Relaxed structures: AgSO3

In AgSO3, a fraction x of the S atoms was replaced by Te. Every composition used one cell of 10 atoms with 2 of these sites, and the atoms and the lattice relaxed.

AgSO3 (C2/m), relaxed in r2SCAN+D3(BJ) (VASP):
{"group": "C2/m", "cell": {"a": 6.856, "b": 7.558, "c": 6.678, "beta": 117.35}, "sites": [["Ag", "4e", 0.25, 0.25, 0], ["O", "4i", 0.1957, 0.5, 0.7923], ["O", "8j", 0.0438, 0.1639, 0.2923], ["S", "4i", 0.1814, 0, 0.3504]]}

Ag2TeSO6 (Cm), relaxed in rev-vdW-DF2 (VASP):
{"group": "Cm", "cell": {"a": 6.216, "b": 7.641, "c": 7.338, "beta": 114.41}, "sites": [["Ag", "4b", 0.2505, 0.2544, 0.9998], ["O", "2a", 0.2208, 0.5, 0.8299], ["O", "2a", 0.2653, 0, 0.1254], ["O", "4b", 0.0002, 0.1908, 0.2925], ["O", "4b", 0.4845, 0.3364, 0.711], ["S", "2a", 0.3327, 0.5, 0.6701], ["Te", "2a", 0.2106, 0, 0.368]]}

AgTeO3 (C2/m), unstable to distortion according to a learned potential, relaxed in r2SCAN+D3(BJ) (VASP):
{"group": "C2/m", "cell": {"a": 8.227, "b": 7.373, "c": 6.149, "beta": 126.52}, "sites": [["Ag", "4e", 0.25, 0.25, 0], ["O", "4i", 0.1941, 0.5, 0.7816], ["O", "8j", 0.0557, 0.1953, 0.3038], ["Te", "4i", 0.2398, 0, 0.4686]]}

AgTeO3 (C2/m), unstable to distortion according to a learned potential, relaxed in rev-vdW-DF2 (VASP):
{"group": "C2/m", "cell": {"a": 8.289, "b": 7.372, "c": 6.29, "beta": 126.94}, "sites": [["Ag", "4e", 0.25, 0.25, 0], ["O", "4i", 0.1933, 0.5, 0.7837], ["O", "8j", 0.0561, 0.1983, 0.3054], ["Te", "4i", 0.2445, 0, 0.4699]]}
